Relaxed surfaces of Zr5Sn3 (P63/mcm)

Miller indices refer to the conventional cell with roughly a = 8.5 Å, c = 5.8 Å. A slab's termination, or an adsorbate's site, needn't be the most stable one. Unless it was free, the lattice is the bulk crystal's, which may come from another functional.

A (11-22) slab (30 Sn and 50 Zr atoms), relaxed in r2SCAN+rVV10:
80
Lattice="10.272 0 0 0 14.7153 0 0 0 25.9017" pbc="T T F"
Sn 6.674 0 7.456
Sn 6.092 4.483 7.797
Sn 6.092 10.233 7.797
Zr 1.73 1.861 7.912
Zr 1.73 12.855 7.912
Zr 8.185 2.45 8.066
Zr 8.185 12.265 8.066
Sn 0.217 4.464 8.189
Zr 3.165 4.771 8.173
Zr 3.165 9.944 8.173
Sn 0.217 10.251 8.189
Zr 5.895 7.358 8.437
Sn 9.865 0 8.65
Zr 4.877 1.848 8.832
Zr 0.356 7.358 8.825
Zr 4.877 12.868 8.832
Sn 3.21 7.358 9.707
Zr 8.281 5.498 9.934
Zr 8.281 9.217 9.934
Sn 2.717 2.913 10.435
Sn 2.717 11.803 10.435
Zr 2.342 0 10.496
Zr 7.345 0 10.519
Zr 9.999 2.437 10.452
Zr 9.999 12.278 10.452
Zr 4.853 4.969 10.566
Zr 4.853 9.746 10.566
Sn 7.031 2.875 10.785
Sn 7.031 11.84 10.785
Zr 1.385 5.514 11.165
Zr 1.385 9.201 11.165
Sn 6.486 7.358 11.337
Sn 10.036 0 12.195
Zr 4.842 1.796 12.4
Zr 4.842 12.92 12.4
Sn 9.424 4.441 12.66
Sn 9.424 10.274 12.66
Zr 9.174 7.358 12.896
Zr 1.354 2.42 12.951
Zr 6.49 4.869 12.951
Zr 3.806 7.358 13.006
Zr 6.49 9.847 12.951
Zr 1.354 12.296 12.951
Sn 3.556 4.441 13.242
Sn 3.556 10.274 13.242
Zr 8.138 1.796 13.502
Zr 8.138 12.92 13.502
Sn 2.944 0 13.707
Sn 6.495 7.358 14.565
Zr 1.323 5.514 14.737
Zr 1.323 9.201 14.737
Sn 5.949 2.875 15.117
Sn 5.949 11.84 15.117
Zr 8.128 4.969 15.336
Zr 8.128 9.746 15.336
Zr 0.366 0 15.405
Zr 5.635 0 15.383
Zr 2.982 2.437 15.449
Zr 2.982 12.278 15.449
Sn 10.264 2.913 15.467
Sn 10.264 11.803 15.467
Zr 4.7 5.498 15.968
Zr 4.7 9.217 15.968
Sn 9.77 7.358 16.195
Zr 8.103 1.848 17.07
Zr 2.352 7.358 17.076
Zr 8.103 12.868 17.07
Sn 3.116 0 17.252
Zr 7.085 7.358 17.465
Sn 2.491 4.464 17.712
Zr 9.815 4.771 17.729
Zr 9.815 9.944 17.729
Sn 2.491 10.251 17.712
Zr 4.796 2.45 17.836
Zr 4.796 12.265 17.836
Zr 0.978 1.861 17.989
Zr 0.978 12.855 17.989
Sn 6.888 4.483 18.105
Sn 6.888 10.233 18.105
Sn 6.306 0 18.445

A (21-31) slab (30 Sn and 50 Zr atoms), relaxed in r2SCAN+rVV10:
80
Lattice="10.272 0 0 2.9767 14.0233 0 0 0 26.8182" pbc="T T F"
Sn 8.125 12.778 7.473
Zr 6.915 2.956 7.598
Zr 10.272 2.387 8.069
Zr 4.94 8.251 8.054
Sn 7.893 8.363 8.092
Sn 11.178 5.226 8.203
Sn 5.19 5.372 8.35
Sn 2.032 8.787 8.381
Zr 2.497 0.026 8.511
Zr 7.804 0.05 8.47
Zr 9.969 10.65 8.56
Zr 8.2 5.335 8.722
Zr 2.912 3.254 9.024
Zr 6.414 10.772 9.04
Zr 3.079 11.624 9.06
Sn 5.15 1.331 9.251
Zr 10.012 7.373 9.904
Sn 8.319 2.636 10.105
Zr 3.092 6.514 10.151
Zr 8.132 12.647 10.513
Sn 4.262 9.402 10.74
Zr 10.314 0.609 10.842
Zr 6.403 7.458 10.782
Sn 11.105 12.342 10.779
Zr 5.731 4.013 10.901
Zr 10.893 4.096 10.972
Sn 5.193 12.671 11.011
Sn 8.574 9.759 11.052
Zr 11.573 9.449 11.304
Zr 3.35 1.524 11.602
Sn 8.378 5.551 11.734
Zr 6.733 0.748 11.77
Sn 11.559 6.719 12.469
Zr 2.997 11.408 12.597
Zr 6.426 10.528 12.822
Zr 8.376 2.792 13.022
Sn 1.058 2.339 13.243
Zr 3.187 4.674 13.306
Sn 7.558 13.418 13.325
Zr 3.977 8.113 13.366
Sn 5.423 2.843 13.493
Zr 9.003 8.148 13.453
Zr 9.794 11.587 13.513
Sn 11.922 13.921 13.576
Zr 4.604 13.469 13.796
Zr 6.555 5.732 13.996
Zr 9.984 4.853 14.221
Sn 11.693 9.541 14.35
Zr 3.271 1.49 15.048
Sn 4.603 10.709 15.084
Zr 6.653 0.713 15.216
Zr 11.679 6.811 15.514
Sn 7.787 3.589 15.807
Sn 4.406 6.502 15.766
Zr 12.36 12.165 15.847
Zr 7.249 12.248 15.917
Zr 9.961 1.628 15.976
Sn 1.876 3.918 16.039
Zr 6.577 8.802 16.036
Sn 8.719 6.859 16.078
Zr 4.848 3.613 16.305
Zr 9.889 9.747 16.667
Sn 4.661 13.625 16.714
Zr 2.968 8.888 16.915
Sn 4.854 0.906 17.567
Zr 9.901 4.637 17.758
Zr 6.566 5.488 17.778
Zr 10.068 13.007 17.794
Zr 4.78 10.926 18.096
Zr 2.2 2.187 18.348
Zr 7.507 2.212 18.307
Zr 3.011 5.611 18.258
Sn 10.949 7.473 18.437
Sn 7.79 10.889 18.468
Sn 12.074 11.035 18.615
Sn 5.087 7.898 18.727
Zr 12.98 13.874 18.75
Zr 8.04 8.009 18.764
Zr 6.065 13.305 19.22
Sn 4.855 3.483 19.345

A (10-10) slab (12 Sn and 20 Zr atoms), relaxed in r2SCAN+rVV10:
32
Lattice="5.7735 0 0 0 8.4959 0 0 0 28.1184" pbc="T T F"
Sn 1.443 2.58 7.435
Sn 4.33 5.916 7.435
Zr 0 0 7.942
Zr 2.887 0 7.942
Zr 4.33 3.214 8.567
Zr 1.443 5.282 8.567
Sn 4.33 0.944 10.372
Zr 1.443 2.15 10.389
Zr 4.33 6.346 10.389
Sn 1.443 7.552 10.372
Zr 4.33 3.206 12.204
Zr 1.443 5.29 12.204
Zr 0 0 12.823
Zr 2.887 0 12.823
Sn 1.443 2.586 13.262
Sn 4.33 5.91 13.262
Sn 4.33 1.662 14.856
Sn 1.443 6.834 14.856
Zr 0 4.248 15.295
Zr 2.887 4.248 15.295
Zr 1.443 1.042 15.915
Zr 4.33 7.454 15.915
Zr 4.33 2.098 17.73
Sn 1.443 3.304 17.746
Sn 4.33 5.191 17.746
Zr 1.443 6.398 17.73
Zr 1.443 1.034 19.551
Zr 4.33 7.462 19.551
Zr 0 4.248 20.176
Zr 2.887 4.248 20.176
Sn 4.33 1.668 20.684
Sn 1.443 6.828 20.684

A (10-12) slab (24 Sn and 40 Zr atoms), relaxed in r2SCAN+rVV10:
64
Lattice="8.4959 0 0 0 15.8074 0 0 0 25.166" pbc="T T F"
Sn 6.859 4.117 7.492
Sn 5.885 12.021 7.492
Zr 0.011 6.458 8.099
Zr 4.237 14.361 8.099
Sn 3.303 1.415 8.257
Sn 0.945 9.319 8.257
Zr 0.776 2.884 8.513
Zr 3.472 10.788 8.513
Zr 6.331 1.591 8.762
Zr 6.412 9.495 8.762
Zr 4.204 4.186 8.883
Zr 0.044 12.09 8.883
Sn 5.865 6.685 9.393
Sn 6.879 14.589 9.393
Zr 3.17 7.768 9.458
Zr 1.078 15.671 9.458
Sn 1.674 5.254 10.144
Sn 2.574 13.158 10.144
Zr 7.434 4.305 10.661
Zr 8.447 7.691 10.723
Zr 5.31 12.209 10.661
Zr 4.297 15.594 10.723
Zr 2.127 2.578 11.286
Sn 5.135 2.627 11.269
Zr 2.121 10.482 11.286
Sn 7.609 10.531 11.269
Zr 4.249 5.462 11.649
Zr -0.001 13.366 11.649
Zr 7.526 1.01 11.826
Zr 5.218 8.914 11.826
Sn 2.526 7.793 12.36
Sn 1.722 15.697 12.36
Sn 6.774 6.437 12.806
Sn 5.97 14.34 12.806
Zr 0.97 5.316 13.34
Zr 3.278 13.219 13.34
Zr 4.247 0.864 13.517
Zr 0.001 8.768 13.517
Sn 3.361 3.699 13.897
Zr 6.369 3.748 13.88
Sn 0.887 11.603 13.897
Zr 6.375 11.652 13.88
Zr 4.199 6.539 14.443
Zr 0.049 14.443 14.443
Zr 1.062 2.021 14.505
Zr 3.186 9.925 14.505
Sn 6.822 1.072 15.022
Sn 5.922 8.976 15.022
Zr 7.418 6.462 15.708
Zr 5.326 14.366 15.708
Sn 1.617 7.545 15.773
Sn 2.631 15.448 15.773
Zr 4.292 2.14 16.283
Zr 8.452 10.044 16.283
Zr 2.164 4.735 16.404
Zr 2.084 12.639 16.404
Zr 7.72 3.442 16.653
Zr 5.024 11.346 16.653
Sn 5.193 4.911 16.909
Sn 7.551 12.815 16.909
Zr 4.259 7.772 17.067
Zr 8.485 15.676 17.067
Sn 1.637 2.209 17.674
Sn 2.611 10.113 17.674

A (21-30) slab (24 Sn and 40 Zr atoms), relaxed in r2SCAN+rVV10:
64
Lattice="5.7735 0 0 0 22.478 0 0 0 25.1535" pbc="T T F"
Sn 4.33 0.69 7.509
Sn 4.33 18.504 7.51
Zr 4.33 10.024 7.917
Sn 1.443 11.208 7.979
Zr 2.958 3.282 8.051
Zr 5.702 3.282 8.051
Zr 1.443 17.495 8.538
Zr 4.33 6.505 8.586
Sn 4.33 12.933 8.608
Zr 4.33 15.842 8.558
Zr 2.937 20.813 8.801
Zr 5.723 20.813 8.801
Sn 1.443 5.663 8.979
Zr 1.443 14.125 9.074
Sn 1.443 0.951 9.188
Zr 1.443 8.572 9.242
Sn 4.33 8.689 10.428
Sn 4.33 4.144 10.498
Zr 4.33 18.182 10.538
Zr 4.33 1.27 10.578
Zr 0.003 11.25 10.706
Zr 2.884 11.25 10.706
Sn 1.443 19.247 10.858
Zr 1.443 3.182 11.14
Zr 4.33 14.35 11.225
Sn 4.33 21.018 11.486
Zr 1.443 16.444 11.647
Zr 0.014 6.437 11.661
Zr 2.873 6.437 11.661
Zr 1.443 22.145 11.823
Sn 1.443 13.582 11.936
Sn 1.443 9.041 12.185
Sn 4.33 16.648 12.969
Sn 4.33 12.107 13.218
Zr 4.33 3.544 13.33
Zr 4.33 9.245 13.507
Zr 2.901 19.252 13.493
Zr 5.759 19.252 13.493
Sn 1.443 4.671 13.667
Zr 1.443 11.34 13.928
Zr 4.33 0.03 14.013
Sn 4.33 6.442 14.296
Zr 2.89 14.44 14.448
Zr 5.771 14.44 14.448
Zr 1.443 1.941 14.576
Zr 1.443 7.507 14.615
Sn 1.443 17 14.726
Sn 1.443 21.546 14.655
Zr 4.33 17.117 15.912
Sn 4.33 2.26 15.965
Zr 4.33 11.564 16.08
Sn 4.33 20.026 16.174
Zr 0.051 4.876 16.353
Zr 2.836 4.876 16.353
Sn 1.443 12.756 16.545
Zr 4.33 8.194 16.616
Zr 1.443 9.847 16.595
Zr 1.443 19.184 16.568
Zr 0.071 22.407 17.102
Zr 2.815 22.407 17.102
Sn 4.33 14.481 17.175
Zr 1.443 15.665 17.236
Sn 1.443 2.521 17.645
Sn 1.443 7.185 17.644

A (21-32) slab (36 Sn and 60 Zr atoms), relaxed in r2SCAN+rVV10:
96
Lattice="10.272 0 0 3.7818 17.5428 0 0 0 27.4514" pbc="T T F"
Sn 1.303 5.244 7.502
Zr 2.419 0.23 7.997
Sn 5.475 9.142 8.219
Sn 8.596 12.447 8.268
Zr 3.451 3.307 8.372
Zr 5.781 12.051 8.375
Zr 10.502 2.552 8.454
Zr 3.418 7.028 8.507
Sn 5.831 14.995 8.806
Zr 8.862 15.298 8.9
Sn 5.127 0.909 8.975
Zr 7.098 6.782 9.035
Zr 10.557 7.606 9.342
Sn 11.812 15.236 9.388
Zr 2.841 10.055 9.792
Zr 7.988 10.067 9.814
Zr 7.035 2.976 9.932
Sn 9.25 4.935 9.868
Sn 4.939 5.131 10.239
Zr 3.714 13.362 10.208
Zr 3.852 17.094 10.159
Zr 10.653 12.505 10.273
Zr 1.953 4.718 10.432
Sn 2.033 1.736 10.453
Zr 7.276 16.725 10.927
Zr 6.95 0.022 11.134
Zr 5.41 7.996 11.09
Zr 7.288 13.172 11.091
Sn 5.362 11.004 11.153
Sn 2.46 7.561 11.256
Sn 8.361 7.803 11.536
Zr 9.61 2.626 11.718
Zr 4.549 2.64 11.788
Sn 9.485 14.905 11.828
Sn 5.113 15.155 12.247
Zr 7.072 5.14 12.274
Zr 10.574 9.559 12.261
Sn 12.519 11.736 12.327
Zr 12.442 14.695 12.33
Zr 10.546 5.972 12.429
Sn 9.191 0.03 13.012
Zr 1.884 0.471 13.048
Zr 3.827 9.358 13.137
Sn 1.855 3.53 13.163
Zr 7.246 10.247 13.281
Sn 4.824 0.262 13.436
Zr 3.768 5.721 13.385
Zr 9.796 12.669 13.688
Zr 4.795 12.672 13.763
Sn 5.985 7.537 14.015
Zr 7.041 2.078 14.066
Zr 7.344 15.095 14.17
Sn 8.953 4.269 14.289
Zr 10.763 15.984 14.314
Zr 8.925 7.328 14.404
Sn 11.89 7.769 14.439
Zr 10.534 1.827 15.022
Zr 12.42 10.647 15.121
Sn 12.344 13.606 15.124
Zr 3.737 2.659 15.177
Sn 9.478 10.187 15.205
Zr 4.017 15.783 15.191
Sn 5.105 10.437 15.623
Zr 1.199 5.173 15.733
Zr 6.26 5.159 15.663
Sn 6.229 17.539 15.916
Sn 8.349 0.238 16.195
Zr 3.859 7.777 16.317
Sn 9.229 14.338 16.298
Zr 7.302 12.17 16.36
Zr 9.181 17.346 16.361
Zr 7.314 8.617 16.524
Zr 8.855 3.081 17.019
Sn 8.776 6.063 16.998
Sn 5.869 2.668 17.213
Zr 10.876 11.98 17.243
Zr 3.937 12.837 17.178
Zr 10.738 8.248 17.292
Zr 3.774 4.823 17.52
Sn 1.558 2.864 17.584
Zr 6.603 15.275 17.637
Zr 11.75 15.287 17.66
Zr 0.251 0.193 18.11
Sn 2.778 10.106 18.063
Zr 3.711 1.017 18.416
Sn 5.682 6.89 18.476
Zr 5.729 10.044 18.552
Sn 8.76 10.347 18.645
Zr 7.391 0.771 18.945
Zr 10.578 5.247 18.997
Zr 7.358 4.492 19.08
Zr 8.809 13.291 19.077
Sn 5.995 12.895 19.184
Sn 9.115 16.2 19.232
Zr 8.39 7.569 19.455
Sn 9.505 2.555 19.95

A (31-40) slab (36 Sn and 60 Zr atoms), relaxed in r2SCAN+rVV10:
96
Lattice="5.7735 0 0 0 30.6323 0 0 0 27.9558" pbc="T T F"
Sn 4.33 27.079 7.467
Zr 4.33 18.661 8.526
Sn 1.443 19.769 8.486
Zr 1.443 26.093 8.581
Zr 2.903 29.491 8.583
Zr 5.757 29.491 8.583
Sn 1.443 1.46 8.665
Zr 4.33 24.509 8.735
Sn 4.33 9.21 9.043
Sn 4.33 21.612 9.015
Zr 2.961 11.842 9.33
Zr 5.7 11.842 9.33
Zr 1.443 22.782 9.36
Sn 4.33 4.626 9.458
Zr 4.33 15.059 9.534
Zr 4.33 1.771 9.865
Sn 1.443 14.311 9.989
Zr 1.443 17.24 9.978
Zr 1.443 3.813 10.416
Zr 4.33 26.961 10.52
Zr 2.922 6.991 10.55
Zr 5.739 6.991 10.55
Sn 1.443 9.638 10.678
Sn 1.443 28.035 10.722
Sn 4.33 17.445 11.093
Zr 2.89 20.036 11.192
Zr 5.771 20.036 11.192
Sn 4.33 29.865 11.174
Zr 1.443 0.387 11.456
Zr 4.33 23.232 11.517
Sn 4.33 12.912 11.687
Zr 1.443 25.3 11.782
Zr 4.33 10.045 12.049
Sn 1.443 22.43 12.261
Zr 4.33 4.361 12.43
Zr 1.443 12.045 12.421
Zr 0.004 15.33 12.588
Zr 2.883 15.33 12.588
Sn 1.443 5.573 12.725
Sn 1.443 17.947 12.852
Sn 4.33 25.675 13.126
Sn 4.33 7.359 13.184
Zr 2.89 28.298 13.323
Zr 5.771 28.298 13.323
Zr 1.443 8.558 13.395
Zr 4.33 0.907 13.485
Sn 4.33 21.104 13.623
Zr 1.443 2.942 13.921
Zr 4.33 18.265 14.034
Sn 1.443 0.103 14.333
Zr 1.443 20.3 14.471
Zr 4.33 12.649 14.561
Zr 0.003 23.541 14.633
Zr 2.884 23.541 14.633
Sn 1.443 13.848 14.772
Sn 1.443 26.164 14.83
Sn 4.33 3.26 15.104
Sn 4.33 15.634 15.231
Zr 2.891 5.877 15.368
Zr 5.77 5.877 15.368
Zr 4.33 9.162 15.535
Zr 1.443 16.846 15.526
Sn 4.33 29.41 15.694
Zr 1.443 11.162 15.907
Zr 4.33 26.54 16.174
Sn 1.443 8.295 16.269
Zr 1.443 28.608 16.439
Zr 4.33 20.82 16.5
Zr 0.003 1.171 16.763
Zr 2.884 1.171 16.763
Sn 1.443 21.974 16.782
Sn 1.443 3.762 16.862
Sn 4.33 23.804 17.233
Sn 4.33 11.569 17.277
Zr 0.035 14.216 17.406
Zr 2.852 14.216 17.406
Zr 1.443 24.879 17.436
Zr 4.33 17.394 17.539
Zr 4.33 3.967 17.977
Sn 4.33 6.896 17.966
Zr 1.443 19.436 18.091
Zr 1.443 6.148 18.422
Sn 1.443 16.581 18.498
Zr 0.074 9.365 18.626
Zr 2.813 9.365 18.626
Zr 4.33 29.057 18.596
Sn 1.443 11.997 18.913
Sn 1.443 30.227 18.941
Zr 1.443 27.33 19.221
Sn 4.33 19.747 19.291
Zr 1.443 2.546 19.43
Zr 0.017 22.349 19.373
Zr 2.87 22.349 19.373
Zr 4.33 25.747 19.375
Sn 4.33 1.438 19.47
Sn 1.443 24.76 20.489

A (11-20) slab (18 Sn and 30 Zr atoms), relaxed in r2SCAN+rVV10:
48
Lattice="5.7735 0 0 0 14.7153 0 0 0 27.7059" pbc="T T F"
Sn 4.33 2.803 7.872
Sn 4.33 11.913 7.872
Zr 4.33 0 8.414
Zr 1.443 1.645 8.672
Sn 4.33 7.358 8.734
Zr 1.443 13.07 8.672
Zr 2.939 4.831 9.552
Zr 5.721 4.831 9.552
Zr 2.939 9.885 9.552
Zr 5.721 9.885 9.552
Sn 1.443 7.358 10.376
Zr 4.33 1.91 10.803
Zr 4.33 12.805 10.803
Sn 1.443 2.914 11.279
Sn 1.443 11.802 11.279
Zr 1.443 0 11.614
Zr 4.33 7.358 11.838
Sn 4.33 4.536 12.22
Sn 4.33 10.18 12.22
Zr 1.443 5.601 12.765
Zr 1.443 9.114 12.765
Sn 4.33 0 12.979
Zr 0 2.46 13.853
Zr 2.887 2.46 13.853
Zr 0 12.256 13.853
Zr 2.887 12.256 13.853
Sn 1.443 0 14.727
Zr 4.33 5.601 14.941
Zr 4.33 9.114 14.941
Sn 1.443 4.536 15.486
Sn 1.443 10.18 15.486
Zr 1.443 7.358 15.868
Zr 4.33 0 16.092
Sn 4.33 2.914 16.427
Sn 4.33 11.802 16.427
Zr 1.443 1.91 16.903
Zr 1.443 12.805 16.903
Sn 4.33 7.358 17.329
Zr 0.052 4.831 18.154
Zr 2.834 4.831 18.154
Zr 0.052 9.885 18.154
Zr 2.834 9.885 18.154
Zr 4.33 1.645 19.034
Sn 1.443 7.358 18.972
Zr 4.33 13.07 19.034
Zr 1.443 0 19.292
Sn 1.443 2.803 19.833
Sn 1.443 11.913 19.833
